Relaxed structures from a DFT study of these cases:
- an O vacancy with added N near the interface of amorphous HfO2 on amorphous In3GaZn2O8
- an O vacancy near the interface of amorphous HfO2 on amorphous In3GaZn2O8

They can include metastable forms and reference structures, such as a clean host or a free molecule. Learned potentials proposed many of the starting structures, and made any amorphous part.

A periodic cell (Ga10Hf40In30NO159Zn20, charge +4, net moment 1 μB), relaxed in r2SCAN:
260
Lattice="11 0 0 0 11 0 0 0 26.6804" pbc="T T T"
O 5.238 3.342 0.014
O 6.001 8.423 0.024
In 1.631 9.267 0.216
O 4.401 5.854 0.304
O 4.456 0.096 0.604
O 3.379 8.286 0.647
Ga 0.841 4.113 0.753
O 10.442 5.387 0.921
O 7.837 10.318 0.919
O 0.253 7.861 1.095
Zn 4.875 1.845 1.183
In 9.517 2.184 1.332
O 7.054 5.336 1.361
Zn 6.772 7.312 1.441
O 8.716 7.54 1.548
In 9.658 9.477 1.836
O 0.654 10.348 1.786
O 1.919 5.121 1.953
In 4.596 9.524 1.966
O 0.49 2.774 2.06
Zn 5.767 4.105 2.06
In 3.617 6.523 2.075
Zn 7.23 0.406 2.441
O 6.468 2.26 2.39
In 8.829 5.437 2.408
Ga 0.693 6.508 2.356
In 1.664 1.06 2.484
O 3.455 2.173 2.564
O 9.244 0.508 2.652
O 5.306 7.673 2.74
O 9.026 3.384 2.961
O 2.981 10.434 3.115
O 2.072 7.415 3.198
O 4.654 5.034 3.339
Zn 3.068 3.879 3.397
O 5.736 10.653 3.437
O 10.495 6.022 3.667
In 1.45 9.217 3.842
Zn 4.235 0.832 3.905
O 10.256 9.176 3.928
Zn 7.519 2.554 4.028
In 10.957 3.634 4.114
O 7.897 5.723 4.317
O 0.611 1.386 4.362
In 5.752 6.602 4.639
In 9.84 0.216 4.666
In 9.201 7.464 4.747
O 7.246 8.195 4.731
O 1.858 4.069 4.83
O 7.849 0.749 4.97
In 6.584 9.974 5.365
O 3.457 1.381 5.517
O 3.812 6.952 5.637
O 9.76 3.761 5.741
O 7.018 3.167 5.77
Ga 8.047 4.729 5.943
O 1.81 9.257 5.861
In 1.516 1.217 6.314
In 2.603 5.34 6.307
O 4.699 9.759 6.317
O 6.284 5.601 6.384
O 10.653 0.065 6.574
O 9.841 8 6.616
Ga 3.358 8.473 6.576
Ga 4.218 0.447 6.94
Zn 5.46 3.635 6.923
In 7.575 1.463 7.053
Zn 0.299 9.18 7.074
O 7.449 10.372 7.225
O 5.519 1.604 7.442
O 0.977 5.599 7.505
O 3.799 4.274 7.558
O 8.765 5.351 7.554
In 10.564 4.033 7.74
O 2.7 0.324 7.934
O 0.837 2.305 7.984
Ga 9.121 7.088 8.009
O 9.075 2.356 8.116
Zn 6.331 6.106 8.208
O 2.883 8.092 8.319
In 10.294 0.608 8.61
O 6.319 4.109 8.819
O 7.51 7.593 8.798
O 0.503 9.796 8.92
Zn 1.466 6.745 9.025
In 7.019 9.693 9.119
O 10.416 7.053 9.322
Zn 5.395 1.313 9.45
Zn 2.123 1.966 9.405
In 4.316 4.476 9.611
In 2.646 9.814 9.553
O 4.957 10.377 9.618
O 7.272 1.211 9.673
In 8.005 3.406 9.77
O 10.052 4.269 9.843
O 9.054 10.049 9.751
O 3.981 2.456 9.911
O 5.27 6.445 9.861
O 2.641 5.652 10.275
Ga 10.513 8.818 10.291
O 10.427 1.212 10.565
O 1.352 8.031 10.739
O 2.333 0.467 10.777
Ga 9.813 5.932 10.821
In 7.008 7.088 11.031
In 3.748 7.229 11.097
In 8.488 0.578 11.242
O 8.013 5.282 11.202
O 6.675 9.129 11.21
O 1.658 2.946 11.256
O 9.175 7.68 11.356
In 10.601 3.055 11.599
Ga 5.155 10.127 11.586
O 3.546 9.171 11.659
Zn 0.756 0.384 11.824
O 8.488 2.695 11.767
In 3.604 1.918 11.947
O 4.077 4.074 12.11
In 2.051 4.787 12.14
O 10.822 9.704 12.129
O 5.482 0.891 12.244
O 10.886 5.243 12.215
O 5.381 6.788 12.556
In 1.345 8.343 12.819
Zn 8.072 4.213 12.906
In 9.138 8.787 13.119
O 8.146 10.737 13.075
O 10.835 1.526 13.18
O 2.58 6.59 13.247
Ga 5.019 5.117 13.253
O 2.693 0.967 13.607
O 5.245 9.855 13.691
O 6.429 4.114 13.809
O 10.708 7.486 13.908
O 1.257 3.899 13.998
Zn 5.872 8.04 14.013
O 7.723 7.679 14.063
Hf 6.385 0.418 14.219
O 9.272 4.462 14.417
Hf 0.002 5.565 14.393
Zn 3.438 10.304 14.381
Zn 9.759 0.62 14.545
Hf 1.28 1.972 14.634
O 2.213 8.784 14.731
O 4.36 5.297 15.01
O 5.207 1.938 15.077
Hf 3.165 6.966 15.324
O 0.511 0.035 15.414
O 8.116 0.358 15.409
O 10.349 2.411 15.588
Zn 8.311 6.747 15.565
O 4.892 7.999 15.696
Hf 5.821 3.883 15.751
O 1.511 5.906 15.843
O 2.475 2.328 16.227
O 5.852 10.752 16.18
O 9.987 5.941 16.26
O 7.463 2.75 16.365
O 7.091 5.349 16.384
O 3.166 10.658 16.365
Hf 9.157 3.904 16.47
Hf 1.355 9.735 16.652
Hf 4.356 1.202 16.81
O 7.639 7.904 17.053
Hf 5.853 8.941 17.242
Hf 7.844 0.882 17.289
O 2.543 7.804 17.3
O 10.844 8.263 17.301
O 4.646 3.432 17.361
O 0.157 4.051 17.524
Hf 0.647 6.385 17.633
O 9.578 10.657 17.64
Hf 2.042 3.271 17.903
O 9.312 2.062 18.162
O 5.948 1.269 18.266
O 8.655 4.624 18.265
Hf 9.092 8.786 18.283
Hf 7.086 5.998 18.356
O 5.316 7.271 18.369
O 7.292 10.047 18.44
O 1.387 10.588 18.514
O 3.383 1.831 18.675
O 2.212 5.15 18.685
O 4.669 9.756 18.773
O 0.91 2.076 19.098
Hf 3.531 8.023 19.162
Hf 10.528 0.481 19.252
Hf 5.209 2.968 19.391
Hf 10.128 3.623 19.387
O 6.115 4.718 19.446
O 10.717 5.803 19.478
O 8.388 7.153 19.455
O 1.481 7.65 19.691
O 10.17 9.363 19.882
Hf 2.591 0.568 20.093
Hf 6.182 10.948 20.061
O 6.808 2.184 20.433
Hf 1.571 5.709 20.608
O 3.675 6.578 20.575
O 9.854 1.908 20.663
O 8.788 4.433 20.721
O 2.941 9.565 20.739
O 4.542 1.022 20.753
O 7.958 10.759 20.934
O 0.716 0.088 21.022
O 0.544 3.937 21.001
O 4.268 3.656 21.092
Hf 9.364 6.296 21.098
Hf 0.768 8.974 21.137
O 5.812 9.535 21.615
O 2.297 1.858 21.734
Hf 7.511 3.383 21.818
O 0.175 6.914 21.857
Hf 0.309 2.104 22.041
O 8 7.484 22.017
Hf 4.423 5.486 22.148
O 6.456 5.07 22.368
Hf 7.835 9.452 22.363
O 2.326 5.579 22.498
Hf 4.12 2.176 22.623
Hf 4.008 9.176 22.619
O 10.048 9.252 22.598
O 1.967 8.576 22.847
O 8.977 5.331 23.048
O 6.211 2.238 23.132
O 4.109 0.116 23.19
O 8.886 2.611 23.184
O 4.717 7.29 23.179
O 4.146 4.064 23.624
Hf 7.306 6.431 23.706
O 0.322 0.721 23.775
O 0.445 3.281 23.758
Hf 1.409 6.823 23.784
O 8.371 10.733 23.995
O 6.96 8.439 24.146
Hf 10.425 9.991 24.34
Hf 7.533 1.619 24.46
Hf 9.723 4.169 24.54
O 3.247 1.981 24.625
O 3.891 9.2 24.785
O 10.994 5.836 24.904
O 5.808 5.782 24.986
O 2.874 6.301 25.036
O 6.113 0.33 25.244
Hf 1.243 1.988 25.171
O 0.572 8.42 25.164
Hf 3.982 0.149 25.278
O 8.068 3.249 25.545
O 8.454 5.986 25.451
Hf 4.56 7.391 25.532
Hf 3.883 4.377 25.598
O 9.181 8.882 25.746
Hf 7.257 9.681 25.737
O 1.939 0.166 25.967
O 9.961 0.341 26.079
O 10.678 2.962 26.237
Zn 6.896 4.665 26.233
O 2.168 3.584 26.275
Hf 10.024 7.068 26.26
N 8.839 0.818 26.416

A periodic cell (Ga10Hf40In30NO159Zn20, charge +2, net moment 1 μB), relaxed in r2SCAN:
260
Lattice="11 0 0 0 11 0 0 0 26.6804" pbc="T T T"
O 5.216 3.342 0.027
In 1.633 9.256 0.23
O 4.361 5.832 0.3
O 4.449 0.101 0.612
Ga 0.839 4.12 0.742
O 3.401 8.3 0.665
O 10.455 5.405 0.943
O 0.325 7.824 1.104
Zn 4.841 1.851 1.196
O 7.491 9.971 1.216
In 9.476 2.197 1.277
O 7.028 5.367 1.366
Zn 6.817 7.394 1.43
O 8.77 7.474 1.557
In 9.56 9.497 1.756
O 0.601 10.335 1.778
O 0.459 2.765 2.032
Zn 5.734 4.125 2.023
O 1.928 5.106 1.953
In 4.647 9.547 1.973
In 3.616 6.549 2.071
Zn 7.167 0.408 2.448
In 1.627 1.052 2.443
O 6.438 2.272 2.385
In 8.815 5.422 2.399
Ga 0.692 6.481 2.375
O 9.183 0.503 2.585
O 3.414 2.173 2.57
O 5.321 7.683 2.732
O 9.009 3.372 2.943
O 2.946 10.427 3.075
O 2.068 7.384 3.241
O 4.636 5.043 3.336
Zn 3.037 3.897 3.371
O 5.666 10.691 3.514
O 10.486 5.993 3.681
In 1.399 9.212 3.775
Zn 4.152 0.833 3.926
O 10.206 9.169 3.88
Zn 7.495 2.553 4.01
In 10.933 3.619 4.099
O 0.578 1.375 4.335
O 7.879 5.721 4.311
In 9.809 0.201 4.606
In 5.735 6.596 4.632
In 9.178 7.466 4.717
O 1.833 4.069 4.819
O 7.216 8.187 4.773
O 7.837 0.75 4.958
In 6.545 9.977 5.369
O 3.408 1.39 5.545
O 3.794 6.954 5.636
O 9.739 3.751 5.733
O 6.994 3.167 5.756
O 1.77 9.283 5.808
Ga 8.03 4.725 5.934
In 1.466 1.183 6.302
In 2.58 5.339 6.296
O 4.662 9.766 6.332
O 6.263 5.594 6.381
O 10.595 0.062 6.545
Ga 3.31 8.488 6.54
O 9.827 7.984 6.593
Zn 5.441 3.636 6.923
Ga 4.183 0.453 6.96
In 7.553 1.464 7.031
Zn 0.271 9.183 7.044
O 7.415 10.378 7.226
O 5.496 1.606 7.441
O 8.746 5.347 7.545
O 0.957 5.59 7.503
O 3.781 4.286 7.555
In 10.543 4.025 7.734
O 2.656 0.309 7.936
O 0.806 2.292 7.968
Ga 9.099 7.088 7.992
O 9.044 2.355 8.105
Zn 6.311 6.101 8.207
O 2.825 8.102 8.277
In 10.257 0.6 8.598
O 6.299 4.104 8.818
O 7.49 7.594 8.78
O 0.459 9.791 8.892
Zn 1.446 6.752 9.017
In 6.984 9.694 9.119
O 10.387 7.053 9.312
Zn 2.09 1.953 9.4
Zn 5.379 1.319 9.464
In 4.293 4.472 9.614
In 2.603 9.797 9.552
O 4.923 10.386 9.608
O 7.253 1.22 9.686
O 9.018 10.046 9.748
In 7.989 3.4 9.771
O 10.036 4.261 9.836
O 3.951 2.451 9.905
O 5.255 6.439 9.865
O 2.627 5.67 10.262
Ga 10.483 8.82 10.287
O 10.407 1.214 10.546
O 1.325 8.049 10.717
O 2.304 0.459 10.771
Ga 9.794 5.932 10.808
In 7 7.085 11.031
In 3.754 7.21 11.139
In 8.486 0.586 11.25
O 1.64 2.964 11.223
O 7.996 5.278 11.177
O 6.611 9.106 11.18
O 9.152 7.68 11.362
In 10.59 3.044 11.612
Ga 5.12 10.132 11.587
O 3.514 9.164 11.65
Zn 0.744 0.392 11.85
O 8.476 2.703 11.774
In 3.56 1.918 11.954
O 4.062 4.085 12.085
In 2.03 4.798 12.12
O 10.802 9.704 12.104
O 5.438 0.89 12.236
O 10.873 5.26 12.197
O 5.396 6.776 12.57
In 1.365 8.38 12.804
Zn 8.066 4.235 12.902
O 8.051 10.694 13.026
In 9.14 8.812 13.132
O 10.836 1.517 13.17
O 2.599 6.606 13.205
Ga 5.005 5.1 13.255
O 2.648 0.997 13.613
O 5.216 9.849 13.689
O 6.415 4.09 13.79
O 10.733 7.53 13.898
O 1.249 3.945 13.975
Zn 5.886 8.048 14.021
O 7.736 7.691 14.073
Hf 6.393 0.392 14.212
O 9.217 4.615 14.404
Hf 0.001 5.613 14.378
Zn 3.407 10.363 14.376
Zn 9.822 0.712 14.68
Hf 1.211 2.046 14.686
O 2.257 8.774 14.718
O 4.351 5.277 15.004
O 5.232 1.918 15.079
Hf 3.192 6.972 15.326
O 8.138 0.34 15.387
O 0.552 10.972 15.392
Zn 8.309 6.681 15.545
O 10.445 2.41 15.667
O 4.927 7.977 15.711
Hf 5.854 3.872 15.751
O 1.529 5.922 15.824
O 2.514 2.346 16.227
O 5.886 10.734 16.184
O 7.524 2.752 16.332
O 10.031 5.934 16.267
Hf 9.267 3.85 16.396
O 7.021 5.389 16.384
O 3.193 10.658 16.371
Hf 1.381 9.724 16.648
Hf 4.386 1.196 16.812
O 7.682 7.896 17.045
Hf 7.873 0.873 17.285
O 2.587 7.781 17.305
O 10.882 8.244 17.311
Hf 5.894 8.924 17.253
O 4.701 3.411 17.364
O 0.194 4.077 17.568
Hf 0.671 6.357 17.634
O 9.612 10.64 17.624
Hf 2.058 3.257 17.915
O 8.683 4.586 18.209
O 5.99 1.262 18.27
O 9.27 2.007 18.275
Hf 9.128 8.768 18.274
Hf 7.128 5.962 18.35
O 5.356 7.266 18.387
O 7.329 10.037 18.454
O 1.413 10.573 18.512
O 3.412 1.826 18.677
O 2.253 5.142 18.695
O 4.695 9.748 18.774
O 0.916 2.057 19.082
Hf 3.57 8.011 19.167
Hf 10.536 0.472 19.263
Hf 5.242 2.953 19.401
Hf 10.123 3.608 19.388
O 6.144 4.701 19.448
O 8.416 7.138 19.446
O 10.734 5.811 19.492
O 1.517 7.648 19.709
O 10.188 9.347 19.892
Hf 2.63 0.536 20.073
Hf 6.234 10.945 20.081
O 6.833 2.184 20.459
Hf 1.59 5.705 20.609
O 3.716 6.575 20.596
O 4.581 1.008 20.749
O 9.905 1.898 20.705
O 8.792 4.432 20.718
O 2.986 9.551 20.748
O 0.762 0.07 21.005
O 0.58 3.934 20.989
O 8.003 10.779 20.957
O 4.313 3.654 21.111
Hf 9.37 6.298 21.102
Hf 0.794 8.971 21.148
O 5.859 9.539 21.632
O 2.354 1.852 21.683
Hf 7.518 3.39 21.849
O 0.184 6.911 21.869
Hf 0.383 2.095 22.031
O 8.006 7.502 22.006
Hf 4.443 5.474 22.168
O 6.467 5.08 22.376
Hf 7.905 9.469 22.398
O 2.341 5.578 22.5
Hf 4.144 2.158 22.637
Hf 4.051 9.173 22.621
O 10.081 9.261 22.628
O 2.006 8.556 22.843
O 8.97 5.357 23.051
O 4.171 0.107 23.198
O 6.23 2.226 23.159
O 8.889 2.621 23.204
O 4.799 7.303 23.198
O 4.149 4.04 23.637
O 0.472 0.667 23.685
Hf 7.307 6.481 23.719
O 0.431 3.241 23.763
Hf 1.396 6.823 23.778
O 8.436 10.753 24.029
O 7.127 8.492 24.197
Hf 10.473 10.047 24.373
Hf 7.574 1.632 24.504
Hf 9.724 4.187 24.539
O 3.198 1.939 24.608
O 3.886 9.195 24.782
O 10.995 5.84 24.916
O 5.803 5.783 24.98
O 2.857 6.268 25.02
Hf 1.153 1.937 25.211
O 0.567 8.411 25.154
Hf 3.989 0.147 25.281
O 6.153 0.339 25.304
O 8.034 3.341 25.51
O 8.457 6.083 25.456
Hf 4.544 7.377 25.532
Hf 3.851 4.351 25.602
O 10.175 0.564 25.904
Hf 7.324 9.73 25.864
O 1.959 0.132 25.986
O 9.291 9.037 25.999
O 10.663 3.095 26.217
Zn 6.884 4.723 26.235
N 8.946 0.893 26.345
O 2.171 3.512 26.3
Hf 10.046 7.082 26.296
O 6.015 8.337 26.6

A periodic cell (Ga10Hf40In30NO159Zn20, charge +2, net moment 1 μB), relaxed in r2SCAN:
260
Lattice="11 0 0 0 11 0 0 0 26.6804" pbc="T T T"
O 5.225 3.352 0.015
O 4.35 5.809 0.312
In 1.692 9.17 0.319
O 4.137 0.058 0.524
O 3.476 8.264 0.692
Ga 0.911 4.158 0.75
Zn 5.082 1.692 1.008
O 10.556 5.475 0.983
In 9.775 2.014 1.101
O 0.284 7.884 1.206
O 7.489 9.891 1.27
O 7.032 5.309 1.372
Zn 6.826 7.335 1.439
O 8.77 7.417 1.578
In 9.643 9.428 1.77
O 0.771 10.348 1.844
O 0.626 2.734 1.986
Zn 5.729 4.048 2.035
O 1.981 5.12 1.974
In 4.67 9.57 1.987
In 3.664 6.532 2.111
Zn 7.252 0.419 2.439
O 9.263 0.469 2.432
O 6.454 2.242 2.428
In 8.846 5.341 2.367
Ga 0.717 6.482 2.415
In 1.827 1.058 2.459
O 3.596 2.183 2.519
O 5.358 7.69 2.73
O 9.136 3.273 2.788
O 2.103 7.401 3.24
O 3.081 10.431 3.176
Zn 3.101 3.855 3.365
O 4.679 5.036 3.352
O 5.753 10.678 3.487
O 10.508 5.952 3.696
In 1.472 9.242 3.783
Zn 4.322 0.919 3.916
Zn 7.64 2.572 3.945
O 10.244 9.164 3.874
In 10.982 3.576 4.053
O 0.653 1.355 4.3
O 7.906 5.663 4.272
In 9.891 0.197 4.55
In 5.771 6.561 4.626
In 9.214 7.424 4.694
O 1.875 4.041 4.794
O 7.254 8.132 4.788
O 7.925 0.719 4.863
In 6.599 9.941 5.341
O 3.474 1.395 5.523
O 3.83 6.939 5.633
O 7.027 3.131 5.689
O 9.76 3.682 5.678
O 1.809 9.274 5.815
Ga 8.059 4.691 5.901
In 1.522 1.18 6.286
In 2.608 5.32 6.278
O 4.716 9.746 6.324
O 6.297 5.548 6.369
O 10.639 0.07 6.515
Ga 3.352 8.476 6.539
O 9.854 7.98 6.566
Ga 4.235 0.44 6.938
In 7.607 1.455 6.949
Zn 5.476 3.612 6.906
Zn 0.29 9.183 7.023
O 7.469 10.38 7.184
O 5.555 1.593 7.418
O 3.811 4.268 7.535
O 8.799 5.342 7.481
O 0.98 5.573 7.478
In 10.56 4.008 7.706
O 2.703 0.307 7.909
O 0.833 2.286 7.945
Ga 9.117 7.084 7.962
O 9.058 2.343 8.078
Zn 6.327 6.091 8.188
O 2.852 8.094 8.273
In 10.279 0.594 8.578
O 7.504 7.592 8.743
O 6.321 4.096 8.802
O 0.482 9.788 8.872
Zn 1.455 6.744 8.996
In 7.014 9.71 9.093
O 10.396 7.044 9.292
Zn 5.409 1.328 9.444
Zn 2.104 1.961 9.388
In 2.624 9.801 9.532
In 4.306 4.47 9.598
O 4.957 10.392 9.579
O 7.279 1.195 9.694
O 9.041 10.041 9.728
In 8 3.372 9.759
O 10.034 4.253 9.811
O 5.263 6.438 9.839
O 3.971 2.448 9.889
O 2.634 5.663 10.243
Ga 10.496 8.814 10.268
O 10.419 1.216 10.526
O 2.306 0.463 10.745
O 1.33 8.04 10.704
Ga 9.789 5.923 10.789
In 7.002 7.086 11.008
In 3.752 7.209 11.114
O 1.643 2.969 11.204
O 7.992 5.274 11.164
O 6.641 9.117 11.168
In 8.515 0.573 11.258
O 9.153 7.675 11.342
In 10.592 3.045 11.6
O 3.535 9.17 11.603
Ga 5.141 10.137 11.562
Zn 0.754 0.391 11.845
O 8.478 2.7 11.767
In 3.557 1.924 11.939
O 4.059 4.088 12.075
In 2.026 4.801 12.113
O 10.797 9.702 12.083
O 5.434 0.897 12.228
O 10.863 5.255 12.182
O 5.393 6.779 12.547
In 1.342 8.361 12.789
Zn 8.042 4.228 12.894
In 9.129 8.803 13.116
O 8.072 10.709 13.053
O 10.811 1.513 13.152
O 2.59 6.608 13.191
Ga 4.989 5.112 13.251
O 2.608 0.995 13.576
O 5.203 9.856 13.674
O 6.395 4.099 13.798
O 10.714 7.52 13.883
O 1.227 3.941 13.962
Zn 5.87 8.054 13.997
O 7.722 7.708 14.085
Hf 6.364 0.414 14.211
Zn 3.378 10.362 14.328
O 9.192 4.607 14.403
Hf 10.972 5.604 14.374
Zn 9.771 0.719 14.664
Hf 1.177 2.042 14.675
O 2.231 8.772 14.694
O 4.312 5.292 14.99
O 5.198 1.927 15.088
Hf 3.152 6.986 15.336
O 8.082 0.428 15.407
O 0.474 10.947 15.381
Zn 8.283 6.714 15.575
O 10.424 2.427 15.653
O 4.901 7.978 15.689
Hf 5.807 3.895 15.758
O 1.495 5.927 15.828
O 2.465 2.363 16.218
O 5.856 10.745 16.172
O 10.002 5.959 16.256
O 3.117 10.698 16.296
O 7.473 2.804 16.375
Hf 9.245 3.861 16.399
O 6.938 5.448 16.387
Hf 1.354 9.733 16.639
Hf 4.33 1.192 16.817
O 7.647 7.948 17.062
Hf 5.825 8.939 17.213
Hf 7.792 0.915 17.313
O 2.529 7.814 17.316
O 4.634 3.429 17.353
O 10.812 8.287 17.381
O 0.159 4.115 17.568
Hf 0.652 6.416 17.638
O 9.492 10.662 17.67
Hf 2.035 3.313 17.894
O 9.258 2.068 18.22
O 8.637 4.638 18.2
O 5.917 1.263 18.272
Hf 9.05 8.789 18.344
Hf 7.061 5.993 18.353
O 5.309 7.351 18.424
O 7.245 10.038 18.55
O 1.3 10.651 18.474
O 4.511 9.88 18.559
O 3.356 1.866 18.669
O 2.206 5.177 18.721
O 0.89 2.137 19.114
Hf 10.497 0.55 19.207
Hf 3.588 8.124 19.292
Hf 5.206 2.954 19.394
Hf 10.073 3.668 19.376
O 6.044 4.741 19.414
O 10.692 5.873 19.485
O 8.346 7.151 19.47
O 1.484 7.711 19.745
Hf 2.511 0.628 20.065
O 9.989 9.433 20.06
Hf 5.974 10.748 20.069
O 6.807 2.265 20.423
Hf 1.545 5.772 20.62
O 4.497 1.01 20.737
O 9.804 1.927 20.671
O 8.733 4.476 20.705
O 3.642 6.597 20.667
O 2.763 9.668 20.736
O 0.649 0.161 20.986
O 0.479 4.006 21.011
O 5.207 9.085 20.95
O 4.304 3.633 21.142
Hf 9.338 6.326 21.09
Hf 0.743 9.053 21.194
O 7.412 10.705 21.453
O 2.286 1.894 21.711
Hf 7.46 3.423 21.817
O 0.129 6.963 21.896
Hf 0.286 2.157 22.017
O 8.058 7.599 22.029
Hf 4.392 5.437 22.183
O 6.426 5.122 22.344
O 2.286 5.566 22.52
Hf 3.987 9.065 22.543
Hf 4.098 2.108 22.641
Hf 8.312 9.483 22.614
O 2.012 8.519 22.823
O 10.31 9.399 22.888
O 8.895 5.404 23.041
O 6.204 2.251 23.186
O 8.877 2.663 23.167
O 4.9 7.273 23.217
O 4.257 10.995 23.16
O 0.344 0.811 23.64
O 4.106 3.985 23.658
Hf 7.245 6.523 23.689
O 0.374 3.324 23.78
Hf 1.363 6.822 23.799
O 7.262 8.575 24.174
O 8.545 10.828 24.325
Hf 7.601 1.676 24.444
O 3.062 1.81 24.538
Hf 9.675 4.256 24.519
Hf 10.691 10.233 24.743
O 3.845 9.072 24.751
O 10.972 5.841 24.923
O 5.812 5.743 24.986
O 2.852 6.237 25.014
Hf 3.728 0.008 25.195
Hf 0.994 1.998 25.195
O 6.004 0.288 25.272
O 0.576 8.328 25.258
O 8.075 3.319 25.523
O 8.446 6.14 25.452
Hf 4.54 7.327 25.546
Hf 3.844 4.339 25.616
O 1.712 10.79 25.611
Hf 7.408 9.668 25.936
O 10.442 0.804 26.148
O 10.616 3.303 26.245
Zn 6.877 4.676 26.24
O 9.365 9.098 26.16
O 2.175 3.465 26.278
Hf 10.063 7.061 26.327
N 6.684 0.922 26.354
O 6.094 8.259 26.529
